Relaxed surfaces of V2Mg4O9 (P-3c1)

Miller indices refer to the conventional cell with roughly a = 5.0 Å, c = 13.8 Å. A slab's termination, or an adsorbate's site, needn't be the most stable one. Unless it was free, the lattice is the bulk crystal's, which may come from another functional.

A (11-20) slab with H added as an adsorbate (1 H, 24 Mg, 54 O and 12 V atoms, net moment 1 μB), relaxed in r2SCAN+U with the first 29 atoms held:
91
Lattice="8.7082 0 0 0 13.5843 0 0 0 21.7776" pbc="T T F"
O 4.707 2.059 5.81
O 3.986 4.587 5.871
O 8.179 2.675 6.176
O 5.494 8.102 6.158
O 3.07 12.218 6.198
O 8.468 12.749 6.206
O 0.177 7.934 6.251
O 5.687 12.544 6.411
O 2.895 7.931 6.473
Mg 7.483 0.8 6.591
Mg 7.197 7.646 6.972
Mg 7.319 11.391 7.021
Mg 1.439 12.954 7.021
Mg 7.455 4.156 7.124
Mg 1.346 6.681 7.11
V 4.26 8.687 7.129
Mg 1.364 9.284 7.064
V 4.397 11.725 7.099
Mg 1.113 2.497 7.159
V 4.362 1.827 7.334
V 4.339 4.94 7.374
O 5.575 10.244 7.536
O 2.756 1.181 7.601
O 5.93 5.59 7.607
O 3.123 10.154 7.679
O 8.687 5.471 7.964
O 5.755 1.15 8.057
O 2.959 5.69 8.077
O 0.144 1.116 8.166
O 8.688 10.244 8.163
O 4.358 3.386 8.378
O 4.214 12.417 8.746
O 1.356 8.018 8.772
O 4.509 7.977 8.758
O 1.268 3.337 8.907
O 7.266 8.03 8.905
O 7.24 12.275 8.948
O 7.483 3.374 8.952
O 1.459 12.409 8.973
Mg 5.908 9.517 9.394
Mg 2.75 10.976 9.432
Mg 2.774 0.209 9.543
Mg 5.818 13.416 9.51
V 0.017 4.803 9.616
Mg 5.935 6.594 9.56
Mg 2.877 7.045 9.648
V 0.007 1.914 9.667
Mg 2.832 4.132 9.747
V 0.035 8.772 9.663
V 8.603 11.572 9.719
Mg 5.89 2.629 9.769
O 4.456 1.131 10.35
O 1.482 5.583 10.285
O 7.251 1.182 10.371
O 4.272 5.615 10.415
O 7.407 5.573 10.403
O 1.226 10.165 10.418
O 1.339 1.206 10.547
O 7.424 10.104 10.471
O 4.328 10.092 10.808
O 0.196 7.865 11.129
O 0.036 3.496 11.159
O 5.816 7.833 11.207
O 3.028 12.491 11.232
O 3.179 3.343 11.569
O 5.573 3.351 11.629
O 8.485 12.378 11.601
O 2.815 7.889 11.659
V 4.43 8.543 11.917
V 4.396 1.758 12.005
V 4.314 4.896 12.043
Mg 7.225 4.471 12.097
Mg 1.43 6.372 12.093
V 3.97 11.361 12.094
Mg 1.446 2.504 12.23
Mg 1.404 13.429 12.22
Mg 7.483 0.543 12.29
Mg 1.275 9.501 12.281
Mg 7.369 10.889 12.321
Mg 7.425 7.794 12.533
O 5.535 11.774 12.57
O 5.658 1.047 12.821
O 3.026 1.143 12.773
O 5.659 5.521 12.85
O 2.995 5.475 12.914
O 0.327 1.203 13.1
O 8.418 6.014 13.074
O 2.871 10.573 13.081
O 8.264 9.42 13.171
O 4.901 8.801 13.418
H 8.462 5.878 14.026

A (11-20) slab with H added as an adsorbate (1 H, 24 Mg, 54 O and 12 V atoms, net moment 1 μB), relaxed in r2SCAN+U with the first 29 atoms held:
91
Lattice="8.7082 0 0 0 13.5843 0 0 0 21.7776" pbc="T T F"
O 4.707 2.059 5.81
O 3.986 4.587 5.871
O 8.179 2.675 6.176
O 5.494 8.102 6.158
O 3.07 12.218 6.198
O 8.468 12.749 6.206
O 0.177 7.934 6.251
O 5.687 12.544 6.411
O 2.895 7.931 6.473
Mg 7.483 0.8 6.591
Mg 7.197 7.646 6.972
Mg 7.319 11.391 7.021
Mg 1.439 12.954 7.021
Mg 7.455 4.156 7.124
Mg 1.346 6.681 7.11
V 4.26 8.687 7.129
Mg 1.364 9.284 7.064
V 4.397 11.725 7.099
Mg 1.113 2.497 7.159
V 4.362 1.827 7.334
V 4.339 4.94 7.374
O 5.575 10.244 7.536
O 2.756 1.181 7.601
O 5.93 5.59 7.607
O 3.123 10.154 7.679
O 8.687 5.471 7.964
O 5.755 1.15 8.057
O 2.959 5.69 8.077
O 0.144 1.116 8.166
O 8.673 10.239 8.157
O 4.355 3.387 8.383
O 4.526 7.958 8.732
O 4.215 12.461 8.712
O 1.357 7.969 8.809
O 1.277 3.352 8.897
O 7.32 7.997 8.921
O 7.297 12.291 8.911
O 1.395 12.371 8.925
O 7.477 3.383 8.956
Mg 5.971 9.494 9.328
Mg 5.934 6.561 9.492
Mg 2.847 11.01 9.48
Mg 2.815 0.219 9.55
V 0.038 4.798 9.615
V 8.666 11.583 9.647
Mg 5.826 13.359 9.64
V 8.694 1.9 9.682
Mg 2.913 7.055 9.712
V 0.081 8.732 9.736
Mg 5.886 2.617 9.776
Mg 2.83 4.117 9.787
O 1.484 5.58 10.339
O 1.292 10.114 10.328
O 4.47 1.17 10.412
O 7.237 1.157 10.395
O 4.275 5.619 10.384
O 7.437 5.609 10.426
O 7.491 10.094 10.401
O 1.347 1.184 10.508
O 4.455 10.201 10.612
O 0.048 3.402 11.099
O 5.783 7.872 11.117
O 2.948 12.451 11.068
O 0.221 7.966 11.288
O 8.61 12.219 11.292
O 5.585 3.451 11.591
O 3.147 3.349 11.656
O 3.027 8.059 11.786
V 4.617 8.869 11.839
O 5.853 12.332 11.937
V 4.271 1.832 12.046
V 4.466 4.961 12.016
V 4.191 11.566 12.016
Mg 1.398 13.331 12.098
Mg 7.363 4.323 12.208
Mg 7.359 6.975 12.165
Mg 1.551 9.533 12.2
Mg 7.254 10.838 12.198
Mg 7.182 0.468 12.328
Mg 1.356 2.384 12.251
Mg 1.486 6.17 12.284
O 2.939 1.052 12.74
O 5.819 5.709 12.708
O 3.112 10.606 12.94
O 0.18 0.98 12.974
O 5.543 1.366 13.015
O 3.201 5.5 12.968
O 8.525 5.694 12.993
O 5.544 9.635 13.003
O 8.684 10.029 13.273
H 8.701 10.056 14.23

A (11-20) slab (24 Mg, 54 O and 12 V atoms), relaxed in r2SCAN+U with the first 29 atoms held:
90
Lattice="8.7082 0 0 0 13.5843 0 0 0 21.7776" pbc="T T F"
O 4.707 2.059 5.81
O 3.986 4.587 5.871
O 8.179 2.675 6.176
O 5.494 8.102 6.158
O 3.07 12.218 6.198
O 8.468 12.749 6.206
O 0.177 7.934 6.251
O 5.687 12.544 6.411
O 2.895 7.931 6.473
Mg 7.483 0.8 6.591
Mg 7.197 7.646 6.972
Mg 7.319 11.391 7.021
Mg 1.439 12.954 7.021
Mg 7.455 4.156 7.124
Mg 1.346 6.681 7.11
V 4.26 8.687 7.129
Mg 1.364 9.284 7.064
V 4.397 11.725 7.099
Mg 1.113 2.497 7.159
V 4.362 1.827 7.334
V 4.339 4.94 7.374
O 5.575 10.244 7.536
O 2.756 1.181 7.601
O 5.93 5.59 7.607
O 3.123 10.154 7.679
O 8.687 5.471 7.964
O 5.755 1.15 8.057
O 2.959 5.69 8.077
O 0.144 1.116 8.166
O 8.7 10.293 8.136
O 4.357 3.383 8.385
O 4.492 7.967 8.75
O 1.356 7.992 8.755
O 4.221 12.426 8.75
O 1.261 3.332 8.931
O 7.485 3.371 8.948
O 7.256 8.042 8.887
O 7.329 12.352 8.917
O 1.427 12.385 8.965
Mg 5.889 9.482 9.412
Mg 2.798 10.946 9.444
Mg 2.803 0.212 9.575
V 0.013 4.815 9.612
Mg 5.92 6.619 9.561
Mg 5.862 13.438 9.566
V 8.707 1.924 9.654
Mg 2.858 7.038 9.693
V 0.043 8.751 9.657
V 8.659 11.594 9.685
Mg 5.87 2.698 9.809
Mg 2.835 4.148 9.755
O 1.469 5.56 10.337
O 7.399 5.586 10.338
O 4.485 1.108 10.408
O 7.24 1.235 10.402
O 4.294 5.568 10.403
O 1.256 10.132 10.353
O 7.442 10.179 10.371
O 1.34 1.217 10.532
O 4.318 10.102 10.774
O 0.183 7.94 11.114
O 8.671 3.476 11.223
O 5.815 7.903 11.174
O 2.951 12.471 11.2
O 8.65 12.221 11.344
O 3.25 3.277 11.538
O 2.842 7.851 11.69
O 5.734 3.354 11.755
V 4.446 8.561 11.946
V 3.949 11.377 12.047
V 4.274 1.727 12.061
V 4.41 4.889 12.055
Mg 1.449 2.568 12.236
Mg 7.37 4.804 12.202
Mg 1.446 6.314 12.239
Mg 1.282 9.501 12.249
Mg 1.209 13.515 12.183
Mg 7.339 10.947 12.256
Mg 7.25 1.776 12.36
O 5.52 11.821 12.457
Mg 7.498 7.793 12.747
O 2.903 1.061 12.759
O 5.66 5.692 12.806
O 3.062 5.358 12.921
O 5.509 1.154 13.01
O 8.456 6.132 13.044
O 2.929 10.497 13.041
O 0.213 1.32 13.06
O 8.271 9.543 13.122
O 4.977 8.771 13.437
